Relaxed structures: amorphous As47Se53

A learned potential made each cell by melting and quenching, and set its density. DFT then relaxed only the atoms.

A cell of the glass (As38Se43), relaxed in r2SCAN-D3:
81
Lattice="13.4385 0 0 0 13.4385 0 0 0 13.4385" pbc="T T T"
Se 6.651 1.193 0.037
As 1.275 2.517 0.24
Se 12.767 1.127 0.308
Se 10.087 3.861 0.375
As 6.135 3.504 0.552
Se 6.9 9.175 0.628
As 10.72 12.23 1.429
As 8.402 7.556 1.566
Se 2.119 7.967 1.643
Se 9.604 0.9 1.845
As 11.472 2.415 1.832
As 3.789 0.866 1.922
Se 4.143 10.792 1.93
As 13.256 7.448 2.079
Se 10.225 8.982 2.303
As 4.537 3.19 2.426
As 5.342 8.759 2.401
Se 0.172 5.142 2.623
As 2.015 10.072 2.761
As 9.098 11.036 2.842
As 5.726 0.039 3.321
Se 1.923 0.643 3.397
Se 10.084 5.164 3.696
Se 6.312 2.342 3.846
Se 6.638 9.39 4.353
Se 12.07 12.708 4.468
As 12.336 5.326 4.642
Se 3.684 7.145 4.748
As 10.235 11.463 5.037
As 2.726 9.344 5.107
Se 12.984 3.051 5.21
Se 6.786 5.613 5.188
Se 4.69 12.839 5.377
As 9.036 6.431 5.504
Se 8.339 13.126 5.456
As 2.76 0.751 5.627
As 3.472 3.159 5.564
Se 0.48 8.609 5.559
As 10.018 1.321 5.854
As 5.75 7.711 5.857
Se 1.308 3.723 6.615
Se 8.471 2.982 6.825
As 10.124 4.686 6.927
As 1.414 7.476 7.482
Se 10.957 8.734 7.488
As 1.862 11.393 7.615
As 12.972 0.995 7.763
Se 4.44 3.027 7.762
Se 10.691 0.244 7.919
As 4.582 5.416 8.072
Se 13.134 6.052 8.337
As 9.562 10.432 8.481
Se 3.965 11.594 8.803
As 1.388 9.401 9.057
Se 0.763 12.907 9.137
Se 9.784 5.447 9.198
As 11.332 7.283 9.375
Se 6.452 5.511 9.569
As 3.807 9.286 9.586
Se 12.59 2.356 9.724
Se 7.166 1.626 9.835
As 7.927 12.785 9.806
Se 3.067 5.913 9.949
Se 11.24 11.288 10.104
As 1.415 2.812 10.313
Se 8.474 9.24 10.287
Se 6.224 12.025 11.329
As 9.955 13.078 11.275
As 5.451 0.911 11.393
As 4.978 5.994 11.425
As 1.501 10.794 11.596
Se 2.052 1.066 11.933
As 10.32 9.63 11.863
Se 3.426 9.39 11.983
Se 0.669 4.282 12.083
Se 4.446 3.801 12.297
As 11.029 5.646 12.524
Se 8.972 7.027 12.702
As 9.143 11.529 13.022
Se 12.743 7.217 13.19
Se 13.433 10.594 13.206

A cell of the glass (As38Se43), relaxed in r2SCAN-D3:
81
Lattice="13.4385 0 0 0 13.4385 0 0 0 13.4385" pbc="T T T"
As 9.397 7.217 0.201
As 11.19 1.926 0.286
Se 3.253 7.204 0.353
As 1.257 8.564 0.595
Se 12.521 0.012 0.807
Se 2.766 0.958 0.816
Se 12.958 6.818 0.793
Se 3.552 10.776 0.931
As 9.443 11.661 0.859
As 13.27 3.213 1.026
Se 11.086 9.958 1.401
As 4.565 8.688 1.736
Se 7.437 10.816 1.927
As 0.924 5.304 1.997
Se 9.731 2.373 2.12
As 6.406 6.091 2.101
As 0.825 1.152 2.159
Se 5.665 2.436 2.471
As 8.427 7.457 2.512
Se 4.274 11.868 2.876
Se 0.512 11.031 3.015
As 7.479 4.27 3.351
As 11.61 10.985 3.523
Se 3.105 8.421 3.659
As 9.988 0.631 3.768
Se 2.646 3.459 3.772
Se 9.537 5.839 3.826
Se 13.27 5.618 4.049
As 8.077 10.935 4.224
As 4.809 2.633 4.636
Se 11.245 8.864 4.602
Se 12.116 0.993 4.832
As 3.652 10.463 4.77
Se 6.519 12.691 4.883
As 5.801 4.886 5.126
Se 6.961 8.977 5.124
Se 8.679 2.013 5.293
As 1.348 11.332 5.253
As 1.606 4.779 5.486
As 11.66 3.136 5.872
Se 1.065 9.215 6.333
As 7.686 0.295 6.686
As 9.806 12.398 6.722
As 12.136 9.318 6.814
Se 0.348 3.278 6.919
As 12.44 6.829 6.931
Se 7.062 4.28 7.081
As 6.719 10.228 7.18
Se 10.259 6.051 7.554
Se 9.041 10.43 7.905
As 10.28 2.567 7.973
Se 4.699 7.136 7.978
Se 3.5 3.833 8.215
Se 10.777 0.259 8.532
Se 2.107 0.601 8.656
As 5.56 5.022 8.804
Se 0.357 6.581 8.85
Se 3.502 10.434 8.791
As 6.537 8.412 8.883
As 4.259 1.664 9.013
Se 0.067 11.551 9.519
Se 11.604 3.361 9.833
Se 6.21 12.198 9.79
As 10.331 5.426 9.877
As 2.328 12.081 10.124
Se 7.397 2.239 10.237
Se 11.203 8.804 10.351
As 5.245 10.047 10.396
As 12.31 6.726 10.693
As 8.098 12.87 11.168
Se 3.976 2.27 11.388
As 12.773 10.309 11.491
Se 1.299 8.959 11.643
As 1.845 1.312 12.073
Se 8.903 10.729 12.156
As 6.566 2.29 12.342
Se 0.904 3.529 12.408
Se 7.271 7.703 12.578
Se 6.924 0.101 13.175
Se 9.053 4.843 13.231
As 6.707 5.407 13.168

A cell of the glass (As38Se43), relaxed in r2SCAN-D3:
81
Lattice="13.4385 0 0 0 13.4385 0 0 0 13.4385" pbc="T T T"
Se 13.245 8.147 0.1
As 5.517 10.029 0.225
Se 1.835 2.965 0.272
As 0.391 5.827 0.572
As 8.881 9.022 0.627
As 4.048 3.864 0.838
As 6.644 7.994 1.124
As 7.509 0.753 1.173
As 11.744 2.949 1.328
Se 3.499 6.164 1.404
As 7.672 3.193 1.733
As 11.871 9.107 1.76
Se 10.059 7.683 2.28
As 0.835 11.669 2.646
Se 3.075 12.534 2.615
Se 9.838 3.187 2.819
As 0.062 5.9 3.125
Se 10.476 12.599 3.052
As 5.946 0.56 3.152
Se 1.753 9.478 3.248
Se 6.077 8.822 3.303
Se 2.305 3.396 3.556
As 2.491 5.79 3.622
As 8.625 11.235 3.712
Se 6.368 2.82 3.8
Se 13.173 8.284 3.752
As 5.961 6.676 4.401
Se 12.969 1.073 4.768
Se 7.239 12.832 4.847
As 10.606 0.549 5.031
As 0.613 12.353 5.047
As 3.03 13.121 4.989
Se 8.17 6.871 5.328
As 8.667 4.578 5.829
Se 9.322 10.416 5.883
Se 3.577 10.972 5.916
As 2.512 3.196 6.014
Se 4.517 7.769 6
Se 11.021 4.893 6.103
As 11.148 11.915 6.307
As 4.825 4.118 6.439
Se 1.55 5.235 6.679
As 5.812 1.07 7.501
As 3.944 6.086 7.599
As 5.336 11.018 7.652
As 12.407 9.691 7.756
Se 13.005 7.393 8.02
As 10.525 6.275 8.079
Se 0.933 12.9 8.222
Se 8.132 1.289 8.252
Se 8.374 4.649 8.315
As 1.257 10.505 8.341
Se 4.852 2.987 8.583
As 10.84 12.614 8.684
Se 7.745 8.191 8.8
As 6.544 6.091 8.914
Se 4.857 12.948 9.043
Se 4.327 9.347 9.087
As 8.419 12.536 9.136
Se 11.083 10.382 9.649
Se 11.334 5.067 9.941
Se 0.171 2.347 10.219
As 13.094 6.73 10.484
As 0.22 13.349 10.536
Se 1.081 10.166 10.718
Se 1.625 5.62 10.76
As 3.457 10.565 10.992
As 7.108 8.094 11.099
As 10.021 1.764 11.298
As 2.266 2.527 11.346
Se 8.832 13.1 11.476
As 6.225 2.499 11.557
Se 2.231 0.083 11.796
Se 6.928 10.463 11.772
Se 8.395 3.347 12.221
Se 5.05 4.554 12.164
Se 9.246 7.587 12.154
Se 3.705 8.817 12.617
Se 5.475 0.993 13.33
Se 11.184 1.105 13.324
Se 11.625 4.885 13.406

A cell of the glass (As38Se43), relaxed in r2SCAN-D3:
81
Lattice="13.4385 0 0 0 13.4385 0 0 0 13.4385" pbc="T T T"
Se 7.053 1.92 0.41
Se 10.101 9.689 0.642
As 1.647 10.13 0.895
As 8.336 13.334 0.888
Se 3.34 1.63 1.197
Se 5.483 5.19 1.364
Se 0.103 5.997 1.384
As 1.03 12.419 1.787
Se 6.411 12.429 2.017
As 10.549 3.843 2.148
Se 4.424 8.266 2.22
As 0.25 2.023 2.323
As 12.844 8.156 2.295
Se 11.311 1.631 2.657
As 3.828 6.067 2.89
Se 12.487 11.696 2.981
As 12.749 4.491 3.092
As 2.696 9.736 3.121
As 7.062 4.929 3.246
Se 10.843 7.639 3.45
As 7.538 10.835 3.465
Se 6.905 2.564 3.776
Se 1.008 8.342 4.121
Se 9.32 12.326 4.181
Se 1.275 1.592 4.471
As 2.913 3.371 4.611
Se 5.302 5.578 4.82
As 11.657 6.044 5.11
Se 9.755 4.708 5.237
Se 5.873 11.164 5.152
As 13.233 11.667 5.321
Se 7.926 8.061 5.682
As 5.661 8.794 5.709
Se 1.919 5.292 5.765
Se 12.333 0.309 6.15
As 6.285 2.907 6.084
Se 11.614 10.138 6.172
Se 4.045 2.037 6.252
As 9.531 11.311 6.341
As 9.377 1.659 6.696
Se 7.168 0.8 6.891
Se 12.728 3.506 7.634
As 8.738 5.167 7.597
Se 3.759 11.503 7.706
As 10.568 13.134 7.654
As 6.958 8.658 7.827
As 1.534 4.42 8.002
Se 10.46 6.635 8.358
As 5.942 6.444 8.537
Se 1.728 1.028 8.62
Se 9.448 3.115 8.707
As 5.903 11.69 8.741
Se 3.556 7.218 8.786
Se 0.548 6.254 9.196
As 11.92 4.935 9.371
Se 13.362 11.584 9.518
Se 9.911 10.273 9.591
Se 5.182 0.359 9.745
As 3.01 12.731 9.672
As 13.21 0.54 9.904
Se 5.71 10.041 10.537
Se 6.086 6.527 10.962
As 8.789 8.733 10.969
As 3.435 9.632 11.097
As 11.684 10.968 11.119
As 3.72 7.057 11.162
Se 12.614 8.777 11.472
Se 4.381 2.919 11.63
As 8.313 2.725 11.687
As 1.178 0.616 11.958
Se 8.287 12.348 12.106
Se 0.721 2.969 12.252
Se 10.447 1.859 12.368
Se 8.842 4.894 12.485
As 10.673 7.925 12.532
As 4.886 0.939 12.89
As 7.985 10.117 12.955
As 11.096 4.098 13.119
Se 3.698 10.752 13.257
Se 13.038 12.921 13.347
As 2.811 3.614 13.354

A cell of the glass (As38Se42), relaxed in r2SCAN-D3:
80
Lattice="13.3776 0 0 0 13.3776 0 0 0 13.3776" pbc="T T T"
Se 9.127 6.875 0.317
As 4.505 3.019 0.429
As 5.275 0.665 0.53
As 7.402 8.511 0.651
Se 2.221 7.538 1.342
As 11.842 5.115 1.404
Se 13.338 7.774 1.43
Se 1.89 0.55 1.549
As 7.386 1.574 1.476
Se 10.192 3.298 1.794
Se 6.231 3.648 2.054
As 2.982 2.536 2.356
As 10.178 6.732 2.475
Se 6.247 7.649 2.581
As 9.754 10.513 2.648
As 4 0.322 2.658
As 9.884 13.006 2.88
Se 11.995 10.006 3.126
As 8.934 4.723 3.271
Se 13.349 4.74 3.262
Se 7.576 0.119 3.419
As 13.01 0.255 3.637
As 6.23 9.831 3.66
Se 2.361 10.713 4.003
As 11.853 3.142 4.424
Se 3.196 6.159 4.457
As 8.519 9.448 4.572
Se 13.044 7.42 4.873
As 0.207 11.52 4.874
Se 10.98 13.334 5.002
As 1.218 1.325 5.324
Se 10.224 4.635 5.358
As 6.902 5.629 5.709
Se 5.219 9.07 5.697
As 4.598 3.071 5.782
As 1.301 6.042 5.976
Se 5.151 12.584 6.029
Se 6.984 3.233 6.121
As 3.483 10.807 6.127
Se 8.681 11.268 6.118
As 4.476 5.477 6.356
Se 13.082 2.812 6.47
Se 13.151 9.029 6.692
Se 1.157 12.823 6.812
As 1.836 8.033 7.435
As 6.664 11.234 7.43
Se 3.762 2.082 7.845
Se 7.22 6.877 7.772
As 9.538 6.986 8.393
Se 11.837 11.441 8.494
Se 7.858 13.012 8.649
Se 9.079 3.524 8.989
As 6.817 2.648 9.306
As 3.367 3.969 9.266
Se 0.962 7.134 9.466
Se 4.162 8.764 9.546
Se 8.997 9.013 9.606
Se 1.074 1.207 9.944
Se 4.591 12.723 9.882
Se 5.565 4.55 10.107
As 11.221 13.199 10.078
As 11.189 9.847 10.171
As 9.009 5.488 10.317
As 12.367 3.569 10.707
Se 1.48 10.985 10.712
As 6.839 12.752 10.818
As 2.806 7.406 10.996
As 5.784 9.493 11.119
As 2.504 2.635 11.243
Se 11.207 5.564 11.38
Se 7.247 1.639 11.487
Se 10.277 11.569 11.62
As 13.099 0.15 11.668
As 3.241 12.283 11.816
Se 0.909 4.342 11.972
Se 11.545 1.968 12.344
Se 6.098 7.432 12.301
As 1.807 9.282 12.479
Se 12.842 8.556 12.604
Se 4.43 10.456 12.92

A cell of the glass (As38Se43), relaxed in r2SCAN-D3:
81
Lattice="13.4385 0 0 0 13.4385 0 0 0 13.4385" pbc="T T T"
Se 8.739 9.099 0.053
Se 2.254 10.912 0.298
Se 12.413 3.775 0.437
Se 3.217 3.04 0.505
As 8.609 5.652 0.47
Se 11.786 10.742 0.709
As 11.895 1.441 0.824
As 5.236 4.203 0.919
Se 0.721 0.481 1.005
As 5.155 6.68 1.237
Se 4.588 13.196 1.528
As 12.872 8.716 1.587
As 6.548 1.071 1.889
Se 7.287 6.619 2.224
As 12.004 4.433 2.679
Se 5.816 3.147 2.955
Se 9.778 3.525 3.121
Se 11.248 7.831 3.122
Se 8.552 10.453 3.285
As 9.205 12.757 3.623
As 12.901 2.456 3.875
Se 2.621 9.579 3.962
As 6.854 13.375 4.123
Se 4.105 5.992 4.456
As 2.032 7.292 4.547
As 11.755 9.634 4.594
Se 1.138 12.497 4.734
As 10.723 2.515 5.103
Se 0.964 3.882 5.064
Se 3.752 1.676 5.406
Se 7.295 1.872 5.47
As 9.436 9.916 5.493
Se 5.992 8.781 5.61
Se 9.784 12.283 5.922
As 2.233 10.809 6.034
Se 8.95 5.605 6.119
Se 12.703 8.231 6.333
As 0.229 0.515 6.436
As 11.152 4.638 6.375
As 4.839 6.896 6.553
As 1.879 2.371 6.717
Se 4.321 11.951 6.705
As 2.538 7.81 6.918
As 5.49 1.599 7.064
Se 5.382 4.013 7.475
As 5.868 10.315 7.474
As 13.038 10.209 7.763
Se 1.675 5.782 7.88
As 8.324 6.174 8.373
Se 1.156 13.09 8.434
As 10.593 3.481 8.502
Se 10.792 9.818 8.585
Se 10.825 0.123 8.954
Se 12.885 3.122 9.105
Se 4.666 8.965 9.119
Se 6.991 4.265 9.175
Se 7.353 12.721 9.177
Se 10.231 5.57 9.683
As 3.254 5.717 9.727
Se 0.781 9.255 9.664
As 2.868 10.502 9.808
Se 3.334 3.338 10.042
As 12.786 0.89 10.123
As 10.815 11.54 10.274
As 8.338 11.003 10.526
As 7.834 0.772 11.056
Se 2.694 0.194 11.387
Se 5.616 1.443 11.67
Se 1.879 5.926 11.741
As 1.878 3.529 11.949
Se 11.048 1.024 12.145
As 8.103 7.256 12.109
As 2.932 9.308 12.076
As 5.633 7.163 12.276
As 10.91 9.335 12.42
Se 7.993 12.292 12.535
As 0.871 12.506 12.532
As 4.705 12.839 12.545
Se 5.253 9.481 12.723
Se 7.224 3.892 13.005
Se 12.182 7.394 13.123
